Relaxed crystal structures

MnAl3 (P-6m2), relaxed in r2SCAN:
{"group": "P-6m2", "cell": {"a": 7.753, "c": 8.042}, "sites": [["Mn", "3j", 0.1191, 0.8809, 0], ["Mn", "3k", 0.8813, 0.1187, 0.5], ["Mn", "1e", "2/3", "1/3", 0], ["Al", "1d", "1/3", "2/3", 0.5], ["Al", "3j", 0.4657, 0.5343, 0], ["Al", "3k", 0.5363, 0.4637, 0.5], ["Al", "2g", 0, 0, 0.2489], ["Al", "6n", 0.1896, 0.8104, 0.2984], ["Al", "6n", 0.8023, 0.1977, 0.2016]]}

MnCoAl5 (P4/mmm), relaxed in r2SCAN:
{"group": "P4/mmm", "cell": {"a": 4.019, "c": 6.384}, "sites": [["Mn", "1a", 0, 0, 0], ["Co", "1b", 0, 0, 0.5], ["Al", "1c", 0.5, 0.5, 0], ["Al", "4i", 0, 0.5, 0.295]]}

MnCoAl5 (Cmcm), relaxed in r2SCAN:
{"group": "Cmcm", "cell": {"a": 7.649, "b": 13.161, "c": 7.823}, "sites": [["Mn", "8g", 0.1776, 0.9361, 0.25], ["Co", "4c", 0, 0.1227, 0.25], ["Co", "4c", 0, 0.669, 0.25], ["Al", "4a", 0, 0, 0], ["Al", "4c", 0, 0.4672, 0.25], ["Al", "8g", 0.7, 0.7631, 0.25], ["Al", "8f", 0, 0.1985, 0.9502], ["Al", "16h", 0.2952, 0.9008, 0.9425]]}
